Relaxed surfaces of MnNi4 (Cmmm)

Miller indices refer to the conventional cell with roughly a = 17.7 Å, b = 3.5 Å, c = 3.5 Å. A slab's termination, or an adsorbate's site, needn't be the most stable one. Unless it was free, the lattice is the bulk crystal's, which may come from another functional.

A (511) slab (10 Mn and 40 Ni atoms, net moment 66.4 μB), relaxed in r2SCAN:
50
Lattice="4.9973 0 0 1.2372 10.8297 0 0 0 22.4928" pbc="T T F"
Mn 3.765 2.149 7.067
Mn 1.251 6.513 7.079
Ni 1.265 2.152 7.204
Ni 2.501 4.333 7.208
Ni 5.018 4.333 7.208
Ni 3.756 6.538 7.221
Ni 2.522 8.701 7.245
Ni 1.275 10.778 7.202
Ni 3.745 10.778 7.213
Ni 4.991 8.703 7.252
Mn 1.267 0.723 9.217
Ni 3.769 0.738 9.19
Ni 2.526 2.89 9.183
Ni 5.003 2.891 9.184
Ni 1.262 5.092 9.196
Mn 3.76 5.075 9.207
Ni 5.021 7.24 9.214
Ni 2.495 7.257 9.227
Ni 1.249 9.385 9.204
Ni 3.766 9.373 9.217
Ni 2.518 1.462 11.246
Ni 5.017 1.462 11.246
Mn 1.265 3.629 11.226
Ni 3.764 3.642 11.243
Ni 1.26 7.926 11.227
Ni 3.762 7.935 11.241
Ni 2.511 5.818 11.252
Ni 5.014 5.827 11.266
Ni 2.51 10.11 11.25
Mn 5.008 10.124 11.267
Ni 0.033 0.032 13.309
Ni 2.51 0.034 13.31
Ni 1.267 2.185 13.303
Mn 3.769 2.2 13.275
Ni 2.507 4.38 13.276
Ni 5.025 4.368 13.289
Ni 1.253 6.513 13.279
Ni 3.778 6.496 13.266
Mn 2.513 8.678 13.286
Ni 5.011 8.66 13.297
Ni 1.283 5.05 15.241
Ni 3.751 5.052 15.248
Ni 3.771 0.771 15.289
Ni 2.529 2.975 15.28
Ni 4.998 2.975 15.29
Ni 2.517 7.215 15.271
Ni 1.255 9.42 15.285
Ni 3.772 9.419 15.285
Mn 1.271 0.774 15.426
Mn 5.022 7.24 15.414

A (711) slab (12 Mn and 48 Ni atoms, net moment 79.2 μB), relaxed in r2SCAN:
60
Lattice="4.9973 0 0 -1.2663 12.4395 0 0 0 24.6453" pbc="T T F"
Ni 1.249 9.174 7.274
Ni 3.758 9.177 7.271
Mn 0.004 11.333 7.444
Ni 2.502 11.293 7.591
Ni 0.006 1.01 7.937
Ni 2.524 1.009 7.935
Mn 3.758 3.188 8.15
Ni 1.262 3.181 8.301
Ni 0.013 5.303 8.668
Ni 2.493 5.32 8.672
Ni 1.252 7.381 8.899
Ni 3.762 7.38 8.888
Mn 2.505 9.543 9.344
Ni 0.006 9.558 9.294
Ni 1.241 11.7 9.655
Ni 3.762 11.699 9.655
Mn 1.265 1.41 10.027
Ni 3.764 1.431 10.014
Ni 2.529 3.547 10.375
Ni 0 3.563 10.386
Ni 1.261 5.647 10.719
Ni 3.759 5.662 10.703
Mn 0.009 7.803 11.048
Ni 2.511 7.785 11.064
Ni 1.253 9.951 11.447
Ni 3.757 9.952 11.448
Ni 0.003 12.094 11.805
Mn 2.502 12.097 11.783
Ni 0.016 1.803 12.163
Ni 2.52 1.811 12.177
Ni 1.27 3.896 12.482
Ni 3.763 3.888 12.468
Ni 0.016 6.045 12.841
Mn 2.515 6.042 12.862
Ni 1.26 8.187 13.197
Ni 3.764 8.188 13.198
Mn 0.01 10.336 13.598
Ni 2.506 10.354 13.582
Ni 2.524 0.038 13.942
Ni 0.025 0.053 13.926
Ni 1.286 2.137 14.259
Ni 3.754 2.153 14.27
Mn 0.021 4.29 14.618
Ni 2.519 4.268 14.631
Ni 1.255 6.44 14.99
Ni 3.776 6.439 14.991
Mn 2.512 8.596 15.301
Ni 0.014 8.581 15.351
Ni 3.765 10.758 15.746
Ni 1.255 10.759 15.757
Ni 1.273 0.397 15.977
Ni 3.79 0.38 15.974
Ni 0.023 2.518 16.344
Mn 2.525 2.511 16.495
Ni 1.279 4.69 16.708
Ni 3.759 4.691 16.71
Ni 2.514 6.846 17.054
Mn 0.016 6.806 17.202
Ni 1.259 8.962 17.374
Ni 3.767 8.965 17.371

A (311) slab (10 Mn and 40 Ni atoms, net moment 65.9 μB), relaxed in r2SCAN:
50
Lattice="4.9973 0 0 -1.2566 9.6077 0 0 0 25.3046" pbc="T T F"
Ni 1.257 1.821 7.291
Ni 3.757 1.813 7.274
Mn 3.764 9.29 7.525
Ni 1.269 9.349 7.658
Ni 0.003 7.187 8.103
Ni 2.518 7.185 8.1
Mn 1.26 5 8.383
Ni 3.756 5.052 8.543
Ni -0.004 2.943 8.967
Ni 2.527 2.938 8.99
Ni 3.778 0.843 9.454
Ni 1.249 0.867 9.46
Mn 1.257 8.324 9.903
Ni 3.756 8.336 9.891
Ni 0.024 6.179 10.326
Ni 2.499 6.18 10.324
Ni 1.265 4.073 10.796
Mn 3.764 4.074 10.828
Ni 0.016 1.93 11.27
Ni 2.518 1.939 11.284
Ni 0.006 9.472 11.746
Ni 2.514 9.49 11.749
Ni 1.261 7.346 12.187
Mn 3.759 7.331 12.182
Ni 0.015 5.221 12.652
Ni 2.513 5.221 12.652
Mn 1.268 3.112 13.122
Ni 3.766 3.097 13.118
Ni 0.023 0.971 13.558
Ni 2.513 0.953 13.555
Ni 0.013 8.513 14.035
Ni 2.509 8.504 14.02
Mn 1.262 6.369 14.476
Ni 3.762 6.37 14.509
Ni 0.005 4.264 14.979
Ni 2.528 4.263 14.981
Ni 1.27 2.107 15.413
Mn 3.77 2.119 15.402
Ni -1.22 9.576 15.845
Ni 1.249 9.6 15.851
Ni 0.033 7.5 16.338
Ni 2.5 7.505 16.315
Ni 1.271 5.391 16.762
Mn 3.767 5.443 16.922
Ni 0.026 3.256 17.202
Ni 2.508 3.258 17.204
Ni 3.758 1.094 17.646
Mn 1.263 1.153 17.779
Ni 1.269 8.63 18.031
Ni 3.77 8.622 18.013

A (001) slab (6 Mn and 24 Ni atoms, net moment 39.5 μB), relaxed in r2SCAN with the first 10 atoms held:
30
Lattice="3.5302 0 0 -1.7651 8.8465 0 0 0 23.1227" pbc="T T F"
Ni 1.765 0 10.677
Mn 0 1.781 10.677
Ni 1.765 3.563 10.677
Ni 0 5.284 10.677
Mn 1.765 7.065 10.677
Ni 0 0 12.446
Ni 1.765 1.791 12.446
Ni 0 3.581 12.446
Ni 1.765 5.266 12.446
Ni 0 7.056 12.446
Mn 0 1.813 7.05
Mn 1.765 7.034 7.05
Ni 1.765 0 7.252
Ni 1.765 3.597 7.255
Ni 0 5.25 7.255
Ni 0 0 8.888
Ni 1.765 1.783 8.889
Ni 0 3.557 8.92
Ni 1.765 5.29 8.92
Ni 0 7.063 8.889
Ni 1.765 0 14.237
Mn 0 1.772 14.21
Ni 1.765 3.554 14.234
Ni 0 5.292 14.234
Mn 1.765 7.074 14.21
Ni 0 0 15.947
Ni 1.765 1.768 15.942
Ni 0 3.562 15.909
Ni 1.765 5.285 15.909
Ni 0 7.078 15.942

A (100) slab (4 Mn and 16 Ni atoms, net moment 26 μB), relaxed in r2SCAN:
20
Lattice="3.5302 0 0 0 3.5371 0 0 0 30.2877" pbc="T T F"
Ni 1.765 0 7.191
Ni 0 1.769 7.19
Mn 0 0 8.939
Ni 1.765 1.769 8.908
Ni 1.765 0 10.721
Ni 0 1.769 10.721
Mn 0 0 12.502
Ni 1.765 1.769 12.509
Ni 1.765 0 14.284
Ni 0 1.769 14.302
Ni 0 0 16.004
Ni 1.765 1.769 15.986
Mn 1.765 0 17.786
Ni 0 1.769 17.779
Ni 0 0 19.567
Ni 1.765 1.769 19.566
Mn 1.765 0 21.349
Ni 0 1.769 21.38
Ni 0 0 23.097
Ni 1.765 1.769 23.097

A (911) slab (14 Mn and 56 Ni atoms, net moment 93.2 μB), relaxed in r2SCAN:
70
Lattice="4.9973 0 0 1.2275 14.3069 0 0 0 24.8195" pbc="T T F"
Mn 3.752 3.348 7.124
Ni 1.255 3.566 7.26
Ni 4.992 11.55 7.628
Ni 2.494 11.555 7.622
Ni 2.519 5.49 7.833
Ni 4.983 5.488 7.832
Ni 1.227 13.545 8.116
Ni 3.757 13.539 8.115
Mn 1.25 7.606 8.305
Ni 3.753 7.568 8.464
Mn 1.26 1.41 8.554
Ni 3.758 1.351 8.65
Ni 2.506 9.625 9.053
Ni 4.98 9.629 9.065
Ni 2.518 3.483 9.296
Ni 4.989 3.484 9.296
Ni 1.263 11.663 9.66
Ni 3.725 11.666 9.664
Ni 1.252 5.618 9.942
Mn 3.75 5.587 9.963
Ni 2.49 13.787 10.237
Mn 4.99 13.759 10.266
Ni 2.484 7.686 10.573
Ni 5.012 7.665 10.561
Ni 2.5 1.544 10.817
Ni 5.016 1.544 10.816
Ni 1.247 9.715 11.155
Ni 3.745 9.7 11.168
Mn 1.255 3.636 11.46
Ni 3.754 3.625 11.481
Mn 2.493 11.811 11.838
Ni 4.993 11.789 11.818
Ni 2.501 5.713 12.122
Ni 5.006 5.718 12.136
Ni 1.242 13.886 12.41
Ni 3.741 13.886 12.41
Ni 1.248 7.747 12.684
Ni 3.753 7.752 12.697
Ni 1.261 1.676 13.002
Mn 3.761 1.653 12.982
Ni 2.5 9.84 13.338
Mn 4.999 9.829 13.36
Ni 2.509 3.765 13.651
Ni 5.007 3.75 13.664
Ni 1.238 11.921 14.003
Ni 3.754 11.921 14.002
Ni 3.77 5.779 14.246
Ni 1.242 5.8 14.258
Mn 2.492 14.013 14.553
Ni 4.991 13.985 14.583
Ni 5.002 7.847 14.877
Mn 2.504 7.878 14.857
Ni 2.529 1.799 15.155
Ni 4.991 1.802 15.16
Ni 1.265 9.981 15.523
Ni 3.736 9.982 15.524
Ni 1.274 3.836 15.754
Ni 3.748 3.84 15.766
Ni 2.496 12.114 16.169
Mn 4.994 12.055 16.265
Ni 2.501 5.897 16.356
Mn 5.004 5.859 16.514
Ni 1.257 14.226 16.704
Ni 3.725 14.233 16.704
Ni 1.271 7.977 16.987
Ni 3.735 7.975 16.986
Ni 1.261 1.915 17.192
Ni 3.76 1.909 17.198
Ni 4.999 9.899 17.559
Mn 2.502 10.117 17.695

A (911) slab (14 Mn and 56 Ni atoms, net moment 92.6 μB), relaxed in r2SCAN:
70
Lattice="4.9973 0 0 1.2275 14.3069 0 0 0 26.0881" pbc="T T F"
Ni 1.243 7.769 7.299
Ni 3.767 7.764 7.301
Mn 5.001 9.881 7.728
Ni 2.504 9.823 7.865
Ni 1.26 11.911 8.471
Ni 3.738 11.912 8.473
Ni 1.268 5.808 8.765
Ni 3.754 5.804 8.768
Mn 2.494 14.047 8.945
Ni 4.996 14.017 9.095
Mn 2.506 7.873 9.397
Ni 5.005 7.87 9.35
Ni 2.52 1.773 9.713
Ni 4.999 1.792 9.721
Ni 1.242 9.96 9.967
Ni 3.764 9.958 9.967
Ni 1.27 3.818 10.151
Ni 3.752 3.817 10.16
Mn 4.997 12.046 10.596
Ni 2.499 12.066 10.586
Ni 2.508 5.897 10.875
Mn 5.009 5.904 10.887
Ni 1.263 14.12 11.195
Ni 3.732 14.136 11.207
Ni 1.253 8 11.541
Ni 3.757 8 11.541
Ni 1.262 1.868 11.772
Ni 3.769 1.851 11.788
Mn 2.502 10.083 12.128
Ni 5.001 10.08 12.145
Mn 2.514 3.942 12.367
Ni 5.014 3.937 12.37
Ni 1.254 12.172 12.775
Ni 3.747 12.167 12.76
Ni 1.261 6.031 13.044
Ni 3.76 6.031 13.044
Ni 2.497 14.197 13.313
Ni 5.001 14.202 13.328
Ni 2.506 8.125 13.718
Mn 5.007 8.12 13.721
Ni 2.519 1.982 13.943
Mn 5.018 1.98 13.96
Ni 1.261 10.195 14.316
Ni 3.751 10.211 14.3
Ni 1.27 4.062 14.547
Ni 3.764 4.062 14.547
Ni 2.487 12.249 14.893
Ni 5.015 12.233 14.881
Mn 2.512 6.158 15.201
Ni 5.012 6.165 15.213
Mn 2.524 0.017 15.492
Ni 1.252 14.303 15.502
Ni 1.253 8.245 15.937
Ni 3.768 8.245 15.928
Ni 1.281 2.102 16.122
Ni 3.757 2.104 16.121
Ni 2.521 10.27 16.367
Ni 5 10.289 16.375
Ni 2.515 4.192 16.738
Mn 5.014 4.189 16.691
Ni 3.752 12.352 16.993
Mn 1.257 12.322 17.143
Ni 1.255 6.254 17.323
Ni 3.766 6.258 17.32
Ni 3.783 0.15 17.615
Ni 1.263 0.151 17.617
Ni 5.016 2.239 18.223
Mn 2.52 2.181 18.36
Ni 1.28 4.293 18.79
Ni 3.754 4.298 18.787

A (111) slab (10 Mn and 40 Ni atoms, net moment 65.9 μB), relaxed in r2SCAN with the first 18 atoms held:
50
Lattice="4.9973 0 0 1.2469 8.9343 0 0 0 26.1523" pbc="T T F"
Ni 2.508 1.074 11.102
Mn 5.007 1.065 11.1
Ni 2.508 4.515 11.588
Ni 5.007 4.533 11.59
Ni 2.508 8.061 12.088
Ni 5.007 8.061 12.088
Ni 1.261 2.672 12.589
Ni 3.76 2.654 12.586
Ni 1.261 6.113 13.075
Mn 3.76 6.123 13.076
Mn 2.513 0.715 13.574
Ni 5.012 0.725 13.576
Ni 2.513 4.184 14.064
Ni 5.012 4.166 14.062
Ni 2.513 7.711 14.562
Ni 5.012 7.711 14.562
Ni 1.266 2.305 15.06
Ni 3.765 2.323 15.063
Ni 2.488 8.742 7.258
Ni 5.043 8.746 7.255
Ni 1.251 3.378 7.737
Ni 3.752 3.382 7.751
Mn 3.756 6.738 8.039
Ni 1.251 6.831 8.172
Mn 2.516 1.44 8.606
Ni 5.017 1.446 8.585
Ni 2.496 4.894 9.106
Ni 5.018 4.895 9.12
Ni 2.519 8.41 9.612
Ni 4.996 8.409 9.611
Ni 1.261 2.999 10.121
Ni 3.756 3.025 10.114
Mn 1.261 6.478 10.619
Ni 3.757 6.471 10.591
Mn 1.266 5.782 15.548
Ni 3.764 5.77 15.566
Mn 5.013 0.357 16.014
Ni 2.516 0.364 16.059
Ni 2.529 3.827 16.535
Ni 5.002 3.844 16.538
Ni 2.507 7.354 17.062
Ni 5.02 7.353 17.062
Ni 1.265 1.932 17.533
Ni 3.773 1.934 17.551
Ni 1.259 5.396 17.99
Mn 3.759 5.497 18.122
Ni 0.024 0.029 18.389
Mn 3.768 8.929 18.549
Ni 2.525 3.468 18.878
Ni 5.022 3.475 18.888

A (510) slab (10 Mn and 40 Ni atoms, net moment 66.1 μB), relaxed in r2SCAN with the first 20 atoms held:
50
Lattice="3.5371 0 0 0 12.496 0 0 0 25.5729" pbc="T T F"
Mn 0 1.291 10.927
Ni 0 3.798 10.935
Ni 0 6.264 10.902
Mn 0 8.772 10.91
Ni 0 11.279 10.918
Ni 1.769 5.004 12.138
Ni 1.769 0.051 12.183
Ni 1.769 2.565 12.198
Ni 1.769 7.518 12.153
Ni 1.769 10.033 12.168
Ni 0 1.305 13.435
Ni 0 3.771 13.401
Mn 0 6.278 13.409
Ni 0 8.786 13.418
Mn 0 11.293 13.426
Ni 1.769 2.511 14.638
Ni 1.769 0.071 14.697
Ni 1.769 5.025 14.652
Ni 1.769 7.539 14.667
Ni 1.769 10.054 14.682
Ni 1.769 9.986 7.245
Ni 1.769 0.041 7.257
Ni 1.769 2.52 7.275
Ni 1.769 5.062 7.272
Ni 1.769 7.513 7.293
Ni 0 1.279 8.386
Mn 0 3.789 8.42
Ni 0 6.298 8.394
Ni 0 8.747 8.362
Mn 0 11.265 8.4
Ni 1.769 0.029 9.672
Ni 1.769 2.545 9.689
Ni 1.769 5.06 9.705
Ni 1.769 7.497 9.666
Ni 1.769 10.014 9.662
Ni 0 1.276 15.914
Mn 0 3.787 15.891
Ni 0 6.294 15.933
Mn 0 8.796 15.901
Ni 0 11.318 15.908
Ni 1.769 0.025 17.172
Ni 1.769 2.527 17.181
Ni 1.769 5.053 17.201
Ni 1.769 7.566 17.215
Ni 1.769 10.058 17.254
Ni 0 3.797 18.288
Ni 0 8.869 18.318
Ni 0 11.263 18.282
Mn 0 1.295 18.439
Mn 0 6.313 18.452

A (421) slab (14 Mn and 56 Ni atoms, net moment 93.8 μB), relaxed in r2SCAN with the first 26 atoms held:
70
Lattice="7.906 0 0 -2.3767 9.3935 0 0 0 24.5502" pbc="T T F"
Ni 3.941 6.01 10.404
Ni 2.358 7.88 10.575
Mn 3.153 0.447 10.714
Ni 1.57 2.39 10.858
Mn -0.012 4.333 11.003
Ni 6.311 6.293 11.142
Ni 4.729 8.163 11.313
Ni 5.523 0.704 11.461
Ni 3.941 2.655 11.602
Ni 2.358 4.607 11.744
Ni 0.776 6.542 11.892
Ni -0.807 8.411 12.063
Mn -0.012 0.978 12.201
Ni 6.311 2.921 12.346
Mn 4.729 4.864 12.491
Ni 3.146 6.824 12.629
Ni 1.564 8.694 12.8
Ni 2.358 1.235 12.948
Ni 0.776 3.187 13.09
Ni -0.807 5.138 13.231
Ni 5.517 7.073 13.379
Ni 3.935 8.942 13.55
Mn 4.729 1.509 13.688
Ni 3.146 3.452 13.833
Mn 1.564 5.395 13.978
Ni -0.018 7.355 14.117
Ni 5.458 1.124 7.255
Ni 3.933 2.996 7.407
Ni 2.404 4.942 7.562
Ni 0.859 6.819 7.718
Mn -0.831 8.743 7.72
Ni -0.032 1.371 7.958
Mn 6.329 3.336 7.973
Ni 4.701 5.228 8.229
Ni 3.133 7.097 8.375
Ni 1.564 9.025 8.47
Ni 2.34 1.573 8.604
Ni 0.791 3.525 8.76
Ni -0.79 5.506 8.892
Ni 5.513 7.324 9.099
Mn 3.96 9.288 9.197
Ni 4.732 1.85 9.382
Mn 3.155 3.781 9.561
Ni 1.558 5.73 9.663
Ni -0.03 7.635 9.816
Ni 0.778 0.168 9.955
Ni 7.096 2.137 10.111
Ni 5.536 4.076 10.252
Ni -1.604 9.234 14.262
Ni 7.089 1.776 14.439
Ni 5.537 3.703 14.589
Ni 3.941 5.687 14.732
Ni 2.381 7.611 14.871
Ni 3.159 0.11 15.014
Mn 1.563 2.064 15.126
Ni -0.012 4.003 15.358
Mn 6.296 5.909 15.55
Ni 4.75 7.912 15.591
Ni 5.523 0.347 15.808
Ni 3.932 2.282 15.935
Ni 2.336 4.295 16.059
Ni 0.806 6.227 16.189
Ni -0.791 8.133 16.285
Ni 0.008 0.614 16.454
Mn 6.34 2.561 16.71
Ni 4.595 4.423 16.674
Mn 3.189 6.516 16.978
Ni 1.485 8.441 16.964
Ni 2.3 0.863 17.12
Ni 0.898 2.811 17.284

A (111) slab (10 Mn and 40 Ni atoms, net moment 65.5 μB), relaxed in r2SCAN:
50
Lattice="4.9973 0 0 1.2469 8.9343 0 0 0 26.1524" pbc="T T F"
Mn 5.005 1.832 7.126
Ni 2.506 1.78 7.301
Ni 2.499 5.205 7.723
Ni 5 5.2 7.735
Ni 2.489 8.793 8.149
Ni 5.029 8.788 8.144
Ni 1.266 3.371 8.639
Ni 3.751 3.368 8.631
Ni 1.265 6.838 9.051
Mn 3.76 6.838 9.077
Ni 5.006 1.425 9.603
Mn 2.51 1.394 9.658
Ni 2.512 4.899 10.112
Ni 5 4.879 10.105
Ni 2.507 8.392 10.602
Ni 5.007 8.392 10.601
Ni 1.258 3.005 11.114
Ni 3.756 3.02 11.113
Mn 1.257 6.474 11.579
Ni 3.756 6.469 11.591
Ni 2.511 1.067 12.103
Mn 5.009 1.059 12.076
Ni 2.511 4.519 12.576
Ni 5.003 4.536 12.58
Ni 2.508 8.061 13.076
Ni 5.007 8.061 13.076
Ni 1.259 2.669 13.576
Ni 3.764 2.651 13.573
Ni 1.259 6.12 14.05
Mn 3.758 6.128 14.076
Mn 2.513 0.713 14.574
Ni 5.011 0.719 14.562
Ni 2.512 4.182 15.039
Ni 5.011 4.167 15.04
Ni 2.509 7.73 15.551
Ni 5.008 7.73 15.552
Ni 1.257 2.289 16.04
Ni 3.767 2.308 16.048
Mn 1.26 5.794 16.494
Ni 3.762 5.762 16.549
Ni 2.504 0.349 17.101
Mn 5.007 0.349 17.075
Ni 2.504 3.816 17.513
Ni 5.016 3.82 17.522
Ni 2.527 7.328 18.004
Ni 4.985 7.333 18.008
Ni 1.271 1.983 18.43
Ni 3.767 1.988 18.418
Ni 1.264 5.407 18.851
Mn 3.762 5.355 19.027

A (421) slab (14 Mn and 56 Ni atoms, net moment 93.7 μB), relaxed in r2SCAN with the first 26 atoms held:
70
Lattice="7.906 0 0 -2.3767 9.3935 0 0 0 24.5439" pbc="T T F"
Ni 2.358 4.607 10.398
Ni 0.776 6.542 10.546
Ni -0.807 8.411 10.717
Mn -0.012 0.978 10.855
Ni 6.311 2.921 11
Mn 4.729 4.864 11.145
Ni 3.146 6.824 11.283
Ni 1.564 8.694 11.454
Ni 2.358 1.235 11.602
Ni 0.776 3.187 11.744
Ni -0.807 5.138 11.885
Ni 5.517 7.073 12.033
Ni 3.935 8.942 12.204
Mn 4.729 1.509 12.343
Ni 3.146 3.452 12.487
Mn 1.564 5.395 12.632
Ni -0.018 7.355 12.771
Ni -1.601 9.225 12.942
Ni 7.099 1.766 13.09
Ni 5.517 3.718 13.231
Ni 3.935 5.669 13.373
Ni 2.352 7.604 13.521
Ni 3.146 0.08 13.692
Mn 1.564 2.04 13.83
Ni -0.018 3.983 13.975
Mn 6.305 5.926 14.12
Ni 1.424 9.054 7.271
Ni 2.346 1.634 7.4
Ni 0.764 3.493 7.534
Ni -0.775 5.464 7.703
Mn 3.914 9.281 7.827
Ni 5.611 7.352 7.868
Ni 4.705 1.839 8.088
Mn 3.169 3.857 8.112
Ni 1.533 5.747 8.345
Ni -0.021 7.623 8.494
Ni 0.777 0.168 8.602
Ni 7.078 2.103 8.748
Ni 5.531 4.045 8.89
Ni 3.956 6.031 9.034
Ni 2.354 7.861 9.208
Mn 3.14 0.449 9.415
Ni 1.563 2.389 9.52
Mn -0.01 4.313 9.694
Ni 6.307 6.264 9.814
Ni 4.705 8.169 9.95
Ni 5.528 0.699 10.107
Ni 3.934 2.675 10.253
Ni 4.715 7.865 14.244
Ni 5.518 0.381 14.405
Ni 3.935 2.312 14.585
Ni 2.372 4.239 14.725
Ni 0.774 6.212 14.873
Ni -0.786 8.14 15.006
Ni -0.013 0.645 15.152
Mn 6.272 2.624 15.339
Ni 4.734 4.558 15.469
Mn 3.13 6.436 15.697
Ni 1.585 8.421 15.717
Ni 2.358 0.877 15.954
Ni 0.772 2.815 16.071
Ni -0.823 4.822 16.192
Ni 5.543 6.75 16.312
Ni 3.944 8.658 16.41
Ni 4.755 1.084 16.565
Mn 3.199 3.095 16.818
Ni 1.442 4.956 16.819
Mn 0.022 7.063 17.112
Ni -1.702 8.946 17.085
Ni 7.09 1.394 17.253
